Relaxed structures from a DFT study of ZnMe2 adsorbed on bare Si(100), with buckled dimers (p(2×2))

They can include metastable forms and reference structures, such as a clean host or a free molecule. Learned potentials proposed many of the starting structures, and made any amorphous part.

A slab (C2H22Si56Zn), relaxed in r2SCAN+rVV10 with the first 32 atoms held:
81
Lattice="10.8715 0 0 0 10.8715 0 0 0 30" pbc="T T F"
H 0.814 0.797 5.007
H 6.227 0.815 5
H 1.92 1.904 5.007
H 7.338 1.927 5
H 3.515 3.532 5.007
H 8.969 3.509 5
H 4.622 4.638 5.007
H 10.08 4.62 5
H 6.25 6.233 5.007
H 0.791 6.251 5
H 7.356 7.339 5.007
H 1.903 7.362 5
H 3.533 8.945 5
H 8.951 8.968 5.007
H 4.644 10.056 5
H 10.057 10.074 5.007
Si 0 0 5.929
Si 5.436 0 5.929
Si 2.718 2.718 5.929
Si 8.154 2.718 5.929
Si 0 5.436 5.929
Si 5.436 5.436 5.929
Si 2.718 8.154 5.929
Si 8.154 8.154 5.929
Si 4.077 1.359 7.287
Si 9.513 1.359 7.287
Si 1.359 4.077 7.287
Si 6.795 4.077 7.287
Si 4.077 6.795 7.287
Si 9.513 6.795 7.287
Si 1.359 9.513 7.287
Si 6.795 9.513 7.287
Si 8.142 0.004 8.649
Si 5.478 2.68 8.644
Si 10.829 2.761 8.638
Si 2.714 5.448 8.649
Si 8.174 5.416 8.635
Si 0.038 8.112 8.645
Si 5.386 8.204 8.637
Si 2.721 10.869 8.65
Si 1.329 1.39 9.914
Si 4.09 4.048 9.923
Si 6.78 6.811 9.872
Si 9.542 9.5 9.924
Si 6.812 1.339 10.089
Si 9.498 4.092 10.093
Si 1.379 6.778 10.089
Si 4.054 9.536 10.096
Si 5.455 5.452 11.214
Si 8.138 8.135 11.214
Si 2.721 2.711 11.252
Si 0.008 10.869 11.252
Si 5.404 0.037 11.498
Si 8.174 2.694 11.492
Si 0.024 5.416 11.492
Si 2.681 8.186 11.498
Si 6.652 4.035 12.734
Si 4.152 6.762 12.7
Si 9.554 6.938 12.733
Si 6.828 9.439 12.7
Si 9.687 1.384 12.79
Si 3.984 1.466 12.769
Si 1.334 3.903 12.79
Si 1.253 9.606 12.769
Si 3.395 4.693 13.474
Si 7.581 6.008 13.493
Si 8.897 10.195 13.474
Si 2.199 0.519 14.002
Si 5.931 7.659 13.978
Si 4.98 3.138 14.159
Si 10.452 8.609 14.159
Si 0.473 2.246 14.258
H 3.578 10.018 15.538
C 2.809 10.784 15.687
Zn 5.482 8.097 16.223
H 3.247 0.728 16.265
H 1.995 10.342 16.265
C 5.081 8.483 18.06
H 4.027 8.288 18.263
H 5.283 9.533 18.277
H 5.684 7.867 18.73

A slab (C2H22Si56Zn), relaxed in r2SCAN+rVV10 with the first 32 atoms held:
81
Lattice="10.8715 0 0 0 10.8715 0 0 0 30" pbc="T T F"
H 0.814 0.797 5.007
H 6.227 0.815 5
H 1.92 1.904 5.007
H 7.338 1.927 5
H 3.515 3.532 5.007
H 8.969 3.509 5
H 4.622 4.638 5.007
H 10.08 4.62 5
H 6.25 6.233 5.007
H 0.791 6.251 5
H 7.356 7.339 5.007
H 1.903 7.362 5
H 3.533 8.945 5
H 8.951 8.968 5.007
H 4.644 10.056 5
H 10.057 10.074 5.007
Si 0 0 5.929
Si 5.436 0 5.929
Si 2.718 2.718 5.929
Si 8.154 2.718 5.929
Si 0 5.436 5.929
Si 5.436 5.436 5.929
Si 2.718 8.154 5.929
Si 8.154 8.154 5.929
Si 4.077 1.359 7.287
Si 9.513 1.359 7.287
Si 1.359 4.077 7.287
Si 6.795 4.077 7.287
Si 4.077 6.795 7.287
Si 9.513 6.795 7.287
Si 1.359 9.513 7.287
Si 6.795 9.513 7.287
Si 8.142 0.005 8.648
Si 5.478 2.681 8.645
Si 10.829 2.761 8.638
Si 2.714 5.448 8.649
Si 8.173 5.416 8.635
Si 0.038 8.112 8.644
Si 5.386 8.204 8.637
Si 2.721 10.869 8.65
Si 1.329 1.391 9.914
Si 4.09 4.049 9.925
Si 6.78 6.811 9.872
Si 9.543 9.501 9.922
Si 6.811 1.34 10.089
Si 9.497 4.092 10.093
Si 1.379 6.778 10.09
Si 4.054 9.535 10.096
Si 5.455 5.454 11.216
Si 8.14 8.136 11.212
Si 2.722 2.711 11.253
Si 0.008 10.87 11.252
Si 5.403 0.037 11.498
Si 8.173 2.695 11.492
Si 0.024 5.416 11.492
Si 2.68 8.186 11.499
Si 6.652 4.035 12.735
Si 4.149 6.762 12.703
Si 9.553 6.938 12.733
Si 6.827 9.437 12.697
Si 9.685 1.383 12.789
Si 3.983 1.465 12.769
Si 1.333 3.902 12.791
Si 1.251 9.606 12.769
Si 3.393 4.691 13.475
Si 7.581 6.008 13.494
Si 8.895 10.194 13.473
Si 2.197 0.519 14.001
Si 5.93 7.659 13.978
Si 4.979 3.137 14.159
Si 10.45 8.61 14.158
Si 0.471 2.245 14.257
H 3.564 10.007 15.54
C 2.804 10.781 15.687
Zn 5.541 8.175 16.218
H 3.251 0.722 16.263
H 1.986 10.349 16.267
C 5.216 8.664 18.046
H 5.439 9.722 18.196
H 4.168 8.496 18.3
H 5.837 8.078 18.725

A slab (C2H22Si56Zn), relaxed in r2SCAN+rVV10 with the first 32 atoms held:
81
Lattice="10.8715 0 0 0 10.8715 0 0 0 30" pbc="T T F"
H 0.814 0.797 5.007
H 6.227 0.815 5
H 1.92 1.904 5.007
H 7.338 1.927 5
H 3.515 3.532 5.007
H 8.969 3.509 5
H 4.622 4.638 5.007
H 10.08 4.62 5
H 6.25 6.233 5.007
H 0.791 6.251 5
H 7.356 7.339 5.007
H 1.903 7.362 5
H 3.533 8.945 5
H 8.951 8.968 5.007
H 4.644 10.056 5
H 10.057 10.074 5.007
Si 0 0 5.929
Si 5.436 0 5.929
Si 2.718 2.718 5.929
Si 8.154 2.718 5.929
Si 0 5.436 5.929
Si 5.436 5.436 5.929
Si 2.718 8.154 5.929
Si 8.154 8.154 5.929
Si 4.077 1.359 7.287
Si 9.513 1.359 7.287
Si 1.359 4.077 7.287
Si 6.795 4.077 7.287
Si 4.077 6.795 7.287
Si 9.513 6.795 7.287
Si 1.359 9.513 7.287
Si 6.795 9.513 7.287
Si 8.134 0.02 8.635
Si 5.479 2.675 8.637
Si 10.83 2.756 8.645
Si 2.715 5.439 8.65
Si 8.166 5.432 8.648
Si 0.05 8.104 8.637
Si 5.399 8.196 8.645
Si 2.722 10.86 8.648
Si 1.347 1.388 9.923
Si 4.107 4.046 9.914
Si 6.766 6.808 9.923
Si 9.528 9.497 9.873
Si 6.81 1.344 10.093
Si 9.496 4.097 10.089
Si 1.382 6.772 10.097
Si 4.057 9.529 10.089
Si 8.17 8.172 11.215
Si 10.853 10.856 11.215
Si 2.715 2.725 11.252
Si 5.429 5.439 11.252
Si 5.412 0.02 11.491
Si 8.134 2.742 11.491
Si 0.033 5.399 11.499
Si 2.755 8.121 11.499
Si 9.656 1.401 12.733
Si 9.48 6.869 12.702
Si 6.753 9.37 12.733
Si 1.285 9.546 12.702
Si 4.102 1.533 12.79
Si 1.452 3.97 12.768
Si 6.621 4.052 12.79
Si 4.184 6.702 12.769
Si 2.042 0.744 13.475
Si 7.41 6.112 13.474
Si 8.726 10.299 13.489
Si 3.238 4.916 14
Si 10.376 8.649 13.978
Si 0.456 2.298 14.159
Si 5.856 7.698 14.159
Si 4.964 3.19 14.258
H 1.861 6.292 15.535
C 2.629 5.525 15.685
Zn 10.777 8.252 16.241
H 2.189 4.709 16.262
H 3.444 5.965 16.262
C 0.239 7.923 18.103
H 1.015 7.165 18.22
H 10.204 7.57 18.597
H 0.57 8.837 18.599

A slab (C2H22Si56Zn), relaxed in r2SCAN+rVV10 with the first 32 atoms held:
81
Lattice="10.8715 0 0 0 10.8715 0 0 0 30" pbc="T T F"
H 0.814 0.797 5.007
H 6.227 0.815 5
H 1.92 1.904 5.007
H 7.338 1.927 5
H 3.515 3.532 5.007
H 8.969 3.509 5
H 4.622 4.638 5.007
H 10.08 4.62 5
H 6.25 6.233 5.007
H 0.791 6.251 5
H 7.356 7.339 5.007
H 1.903 7.362 5
H 3.533 8.945 5
H 8.951 8.968 5.007
H 4.644 10.056 5
H 10.057 10.074 5.007
Si 0 0 5.929
Si 5.436 0 5.929
Si 2.718 2.718 5.929
Si 8.154 2.718 5.929
Si 0 5.436 5.929
Si 5.436 5.436 5.929
Si 2.718 8.154 5.929
Si 8.154 8.154 5.929
Si 4.077 1.359 7.287
Si 9.513 1.359 7.287
Si 1.359 4.077 7.287
Si 6.795 4.077 7.287
Si 4.077 6.795 7.287
Si 9.513 6.795 7.287
Si 1.359 9.513 7.287
Si 6.795 9.513 7.287
Si 8.145 0.009 8.647
Si 5.48 2.674 8.636
Si 10.834 2.759 8.646
Si 8.168 5.425 8.645
Si 2.699 5.455 8.64
Si 0.045 8.11 8.642
Si 5.396 8.192 8.646
Si 2.729 10.858 8.645
Si 1.346 1.377 9.912
Si 4.094 4.061 9.882
Si 6.777 6.808 9.912
Si 9.536 9.489 9.907
Si 6.812 1.343 10.094
Si 9.5 4.1 10.097
Si 1.373 6.782 10.104
Si 4.054 9.525 10.097
Si 10.869 0.002 11.238
Si 2.702 2.752 11.21
Si 5.401 5.453 11.212
Si 8.152 8.156 11.238
Si 5.435 -0.001 11.495
Si 8.155 2.72 11.495
Si 0.002 5.434 11.514
Si 2.721 8.152 11.514
Si 4.028 1.484 12.717
Si 1.422 3.97 12.742
Si 6.67 4.127 12.717
Si 4.184 6.734 12.745
Si 9.653 1.364 12.769
Si 9.519 6.948 12.772
Si 6.791 9.374 12.768
Si 1.206 9.507 12.772
Si 1.966 0.715 13.486
Si 7.44 6.188 13.486
Si 8.851 10.176 13.507
Si 4.865 3.289 14.005
Si 3.162 4.992 13.973
Si 0.443 2.324 14.172
Si 5.831 7.712 14.172
Si 10.427 8.599 14.227
H 6.17 1.986 15.682
C 5.398 2.756 15.733
Zn 2.435 5.683 16.078
H 4.546 2.353 16.285
H 5.797 3.608 16.286
H 1.025 7.049 17.654
C 1.79 6.282 17.788
H 1.351 5.452 18.347
H 2.602 6.705 18.382

A slab (C2H22Si56Zn), relaxed in r2SCAN+rVV10 with the first 32 atoms held:
81
Lattice="10.8715 0 0 0 10.8715 0 0 0 30" pbc="T T F"
H 0.814 0.797 5.007
H 6.227 0.815 5
H 1.92 1.904 5.007
H 7.338 1.927 5
H 3.515 3.532 5.007
H 8.969 3.509 5
H 4.622 4.638 5.007
H 10.08 4.62 5
H 6.25 6.233 5.007
H 0.791 6.251 5
H 7.356 7.339 5.007
H 1.903 7.362 5
H 3.533 8.945 5
H 8.951 8.968 5.007
H 4.644 10.056 5
H 10.057 10.074 5.007
Si 0 0 5.929
Si 5.436 0 5.929
Si 2.718 2.718 5.929
Si 8.154 2.718 5.929
Si 0 5.436 5.929
Si 5.436 5.436 5.929
Si 2.718 8.154 5.929
Si 8.154 8.154 5.929
Si 4.077 1.359 7.287
Si 9.513 1.359 7.287
Si 1.359 4.077 7.287
Si 6.795 4.077 7.287
Si 4.077 6.795 7.287
Si 9.513 6.795 7.287
Si 1.359 9.513 7.287
Si 6.795 9.513 7.287
Si 8.142 0.004 8.648
Si 5.478 2.681 8.645
Si 10.829 2.761 8.638
Si 2.714 5.447 8.649
Si 8.174 5.416 8.635
Si 0.038 8.112 8.644
Si 5.386 8.203 8.637
Si 2.721 10.869 8.65
Si 1.329 1.39 9.914
Si 4.09 4.049 9.925
Si 6.78 6.81 9.873
Si 9.543 9.501 9.922
Si 6.811 1.339 10.089
Si 9.498 4.092 10.093
Si 1.379 6.778 10.09
Si 4.054 9.535 10.096
Si 5.455 5.454 11.217
Si 8.14 8.135 11.212
Si 2.722 2.711 11.253
Si 0.008 10.869 11.252
Si 5.403 0.037 11.498
Si 8.173 2.694 11.492
Si 0.024 5.416 11.492
Si 2.681 8.186 11.499
Si 6.652 4.035 12.735
Si 4.149 6.762 12.704
Si 9.554 6.937 12.733
Si 6.827 9.436 12.697
Si 9.686 1.383 12.79
Si 3.984 1.464 12.769
Si 1.333 3.902 12.791
Si 1.251 9.606 12.769
Si 3.394 4.691 13.476
Si 7.581 6.008 13.493
Si 8.895 10.194 13.473
Si 2.198 0.518 14.002
Si 5.931 7.658 13.978
Si 4.98 3.136 14.159
Si 10.45 8.609 14.159
Si 0.471 2.245 14.258
H 3.564 10.006 15.541
C 2.804 10.781 15.688
Zn 5.552 8.169 16.221
H 3.252 0.722 16.263
H 1.986 10.35 16.268
C 5.24 8.65 18.052
H 5.453 9.71 18.202
H 4.197 8.469 18.319
H 5.876 8.07 18.723

A slab (C2H22Si56Zn), relaxed in r2SCAN+rVV10 with the first 32 atoms held:
81
Lattice="10.8715 0 0 0 10.8715 0 0 0 30" pbc="T T F"
H 0.814 0.797 5.007
H 6.227 0.815 5
H 1.92 1.904 5.007
H 7.338 1.927 5
H 3.515 3.532 5.007
H 8.969 3.509 5
H 4.622 4.638 5.007
H 10.08 4.62 5
H 6.25 6.233 5.007
H 0.791 6.251 5
H 7.356 7.339 5.007
H 1.903 7.362 5
H 3.533 8.945 5
H 8.951 8.968 5.007
H 4.644 10.056 5
H 10.057 10.074 5.007
Si 0 0 5.929
Si 5.436 0 5.929
Si 2.718 2.718 5.929
Si 8.154 2.718 5.929
Si 0 5.436 5.929
Si 5.436 5.436 5.929
Si 2.718 8.154 5.929
Si 8.154 8.154 5.929
Si 4.077 1.359 7.287
Si 9.513 1.359 7.287
Si 1.359 4.077 7.287
Si 6.795 4.077 7.287
Si 4.077 6.795 7.287
Si 9.513 6.795 7.287
Si 1.359 9.513 7.287
Si 6.795 9.513 7.287
Si 8.141 0.01 8.639
Si 5.48 2.681 8.639
Si 10.829 2.76 8.644
Si 8.169 5.42 8.643
Si 0.043 8.108 8.639
Si 5.39 8.196 8.641
Si 2.723 10.864 8.646
Si 2.719 5.444 8.653
Si 1.347 1.391 9.914
Si 4.114 4.053 9.929
Si 6.765 6.799 9.896
Si 9.533 9.497 9.899
Si 6.813 1.343 10.082
Si 9.499 4.096 10.1
Si 1.375 6.774 10.09
Si 4.05 9.529 10.093
Si 10.868 0.001 11.231
Si 2.706 2.736 11.245
Si 8.147 8.144 11.2
Si 5.446 5.454 11.261
Si 5.41 0.031 11.479
Si 8.154 2.708 11.494
Si 0.028 5.415 11.505
Si 2.705 8.154 11.5
Si 4.115 6.694 12.733
Si 9.52 6.932 12.714
Si 6.824 9.436 12.692
Si 9.67 1.381 12.765
Si 4.068 1.518 12.768
Si 1.442 3.972 12.769
Si 6.632 4.009 12.785
Si 1.204 9.515 12.757
Si 2.012 0.713 13.479
Si 7.536 6.001 13.476
Si 8.879 10.193 13.485
Si 5.904 7.661 13.949
Si 3.229 4.912 14.003
Si 0.465 2.305 14.173
Si 4.944 3.177 14.223
Si 10.41 8.585 14.192
H 1.955 6.321 15.624
C 2.676 5.504 15.711
Zn 5.463 8.055 16.2
H 2.204 4.686 16.26
H 3.527 5.853 16.303
C 5.031 8.372 18.044
H 3.951 8.471 18.169
H 5.504 9.289 18.399
H 5.374 7.543 18.666

A slab (C2H22Si56Zn), relaxed in r2SCAN+rVV10 with the first 32 atoms held:
81
Lattice="10.8715 0 0 0 10.8715 0 0 0 30" pbc="T T F"
H 0.814 0.797 5.007
H 6.227 0.815 5
H 1.92 1.904 5.007
H 7.338 1.927 5
H 3.515 3.532 5.007
H 8.969 3.509 5
H 4.622 4.638 5.007
H 10.08 4.62 5
H 6.25 6.233 5.007
H 0.791 6.251 5
H 7.356 7.339 5.007
H 1.903 7.362 5
H 3.533 8.945 5
H 8.951 8.968 5.007
H 4.644 10.056 5
H 10.057 10.074 5.007
Si 0 0 5.929
Si 5.436 0 5.929
Si 2.718 2.718 5.929
Si 8.154 2.718 5.929
Si 0 5.436 5.929
Si 5.436 5.436 5.929
Si 2.718 8.154 5.929
Si 8.154 8.154 5.929
Si 4.077 1.359 7.287
Si 9.513 1.359 7.287
Si 1.359 4.077 7.287
Si 6.795 4.077 7.287
Si 4.077 6.795 7.287
Si 9.513 6.795 7.287
Si 1.359 9.513 7.287
Si 6.795 9.513 7.287
Si 8.14 0.011 8.639
Si 5.479 2.681 8.64
Si 10.829 2.76 8.643
Si 8.169 5.42 8.643
Si 0.043 8.108 8.639
Si 5.39 8.196 8.641
Si 2.723 10.864 8.646
Si 2.719 5.444 8.653
Si 1.347 1.391 9.914
Si 4.113 4.053 9.929
Si 6.765 6.799 9.896
Si 9.534 9.497 9.899
Si 6.813 1.343 10.082
Si 9.499 4.096 10.1
Si 1.375 6.775 10.09
Si 4.05 9.529 10.093
Si 10.868 0.002 11.231
Si 2.706 2.736 11.245
Si 8.147 8.144 11.2
Si 5.445 5.455 11.261
Si 5.41 0.031 11.479
Si 8.154 2.708 11.493
Si 0.028 5.415 11.505
Si 2.705 8.154 11.5
Si 4.115 6.695 12.733
Si 9.521 6.933 12.714
Si 6.824 9.437 12.692
Si 9.67 1.382 12.765
Si 4.069 1.518 12.769
Si 1.442 3.972 12.77
Si 6.633 4.01 12.785
Si 1.205 9.516 12.757
Si 2.012 0.714 13.479
Si 7.537 6.002 13.475
Si 8.879 10.194 13.485
Si 5.904 7.662 13.949
Si 3.229 4.913 14.003
Si 0.465 2.306 14.173
Si 4.944 3.178 14.223
Si 10.41 8.586 14.191
H 1.955 6.322 15.624
C 2.677 5.506 15.711
Zn 5.484 8.053 16.204
H 2.206 4.689 16.262
H 3.529 5.856 16.301
C 5.078 8.361 18.056
H 4.013 8.569 18.182
H 5.642 9.213 18.439
H 5.33 7.483 18.654

A slab (C2H22Si56Zn), relaxed in r2SCAN+rVV10 with the first 32 atoms held:
81
Lattice="10.8715 0 0 0 10.8715 0 0 0 30" pbc="T T F"
H 0.814 0.797 5.007
H 6.227 0.815 5
H 1.92 1.904 5.007
H 7.338 1.927 5
H 3.515 3.532 5.007
H 8.969 3.509 5
H 4.622 4.638 5.007
H 10.08 4.62 5
H 6.25 6.233 5.007
H 0.791 6.251 5
H 7.356 7.339 5.007
H 1.903 7.362 5
H 3.533 8.945 5
H 8.951 8.968 5.007
H 4.644 10.056 5
H 10.057 10.074 5.007
Si 0 0 5.929
Si 5.436 0 5.929
Si 2.718 2.718 5.929
Si 8.154 2.718 5.929
Si 0 5.436 5.929
Si 5.436 5.436 5.929
Si 2.718 8.154 5.929
Si 8.154 8.154 5.929
Si 4.077 1.359 7.287
Si 9.513 1.359 7.287
Si 1.359 4.077 7.287
Si 6.795 4.077 7.287
Si 4.077 6.795 7.287
Si 9.513 6.795 7.287
Si 1.359 9.513 7.287
Si 6.795 9.513 7.287
Si 8.15 0.012 8.649
Si 5.474 2.676 8.644
Si 10.822 2.768 8.637
Si 2.707 5.44 8.648
Si 8.157 5.433 8.65
Si 0.042 8.116 8.645
Si 5.393 8.197 8.638
Si 2.738 10.852 8.635
Si 1.344 1.375 9.873
Si 4.106 4.065 9.923
Si 6.765 6.826 9.914
Si 9.526 9.484 9.924
Si 6.815 1.343 10.089
Si 9.49 4.1 10.096
Si 1.376 6.775 10.089
Si 4.062 9.528 10.093
Si 0.019 0.016 11.214
Si 2.703 2.7 11.214
Si 5.443 5.433 11.252
Si 8.157 8.147 11.252
Si 8.117 2.751 11.498
Si 10.84 5.473 11.498
Si 2.738 8.13 11.492
Si 5.46 10.852 11.491
Si 9.587 1.326 12.701
Si 4.119 1.502 12.733
Si 1.393 4.003 12.701
Si 1.217 9.471 12.734
Si 6.688 4.17 12.768
Si 4.251 6.82 12.79
Si 9.42 6.902 12.769
Si 6.77 9.339 12.79
Si 2.146 0.573 13.491
Si 3.462 4.759 13.475
Si 8.831 10.129 13.474
Si 0.496 2.223 13.978
Si 7.635 5.955 14.001
Si 5.017 3.174 14.159
Si 10.416 8.574 14.159
Si 5.909 7.681 14.258
H 9.012 4.58 15.538
C 8.242 5.345 15.686
Zn 0.069 2.644 16.231
H 7.427 4.902 16.26
H 8.679 6.16 16.267
C 10.569 3.004 18.079
H 9.498 3.151 18.227
H 0.216 3.909 18.402
H 0.025 2.175 18.709

A slab (C2H22Si56Zn), relaxed in r2SCAN+rVV10 with the first 32 atoms held:
81
Lattice="10.8715 0 0 0 10.8715 0 0 0 30" pbc="T T F"
H 0.814 0.797 5.007
H 6.227 0.815 5
H 1.92 1.904 5.007
H 7.338 1.927 5
H 3.515 3.532 5.007
H 8.969 3.509 5
H 4.622 4.638 5.007
H 10.08 4.62 5
H 6.25 6.233 5.007
H 0.791 6.251 5
H 7.356 7.339 5.007
H 1.903 7.362 5
H 3.533 8.945 5
H 8.951 8.968 5.007
H 4.644 10.056 5
H 10.057 10.074 5.007
Si 0 0 5.929
Si 5.436 0 5.929
Si 2.718 2.718 5.929
Si 8.154 2.718 5.929
Si 0 5.436 5.929
Si 5.436 5.436 5.929
Si 2.718 8.154 5.929
Si 8.154 8.154 5.929
Si 4.077 1.359 7.287
Si 9.513 1.359 7.287
Si 1.359 4.077 7.287
Si 6.795 4.077 7.287
Si 4.077 6.795 7.287
Si 9.513 6.795 7.287
Si 1.359 9.513 7.287
Si 6.795 9.513 7.287
Si 8.14 0.011 8.639
Si 5.479 2.682 8.64
Si 10.829 2.76 8.644
Si 8.169 5.42 8.643
Si 0.043 8.108 8.639
Si 5.39 8.196 8.641
Si 2.723 10.864 8.646
Si 2.719 5.444 8.654
Si 1.347 1.391 9.914
Si 4.114 4.054 9.929
Si 6.765 6.799 9.896
Si 9.534 9.497 9.898
Si 6.813 1.344 10.082
Si 9.499 4.096 10.1
Si 1.375 6.774 10.09
Si 4.049 9.529 10.093
Si 10.868 0.002 11.231
Si 2.706 2.737 11.245
Si 8.148 8.144 11.199
Si 5.446 5.455 11.262
Si 5.41 0.031 11.478
Si 8.154 2.709 11.494
Si 0.028 5.415 11.505
Si 2.705 8.154 11.5
Si 4.114 6.695 12.734
Si 9.52 6.932 12.714
Si 6.823 9.436 12.69
Si 9.67 1.382 12.765
Si 4.068 1.518 12.769
Si 1.442 3.973 12.771
Si 6.632 4.01 12.786
Si 1.204 9.516 12.758
Si 2.012 0.714 13.479
Si 7.536 6.002 13.476
Si 8.879 10.193 13.484
Si 5.903 7.662 13.949
Si 3.229 4.913 14.004
Si 0.465 2.306 14.174
Si 4.944 3.178 14.223
Si 10.41 8.586 14.191
H 1.956 6.323 15.625
C 2.678 5.507 15.712
Zn 5.488 8.089 16.198
H 2.209 4.69 16.264
H 3.531 5.858 16.3
C 5.087 8.449 18.043
H 4.012 8.577 18.18
H 5.588 9.361 18.374
H 5.419 7.624 18.676
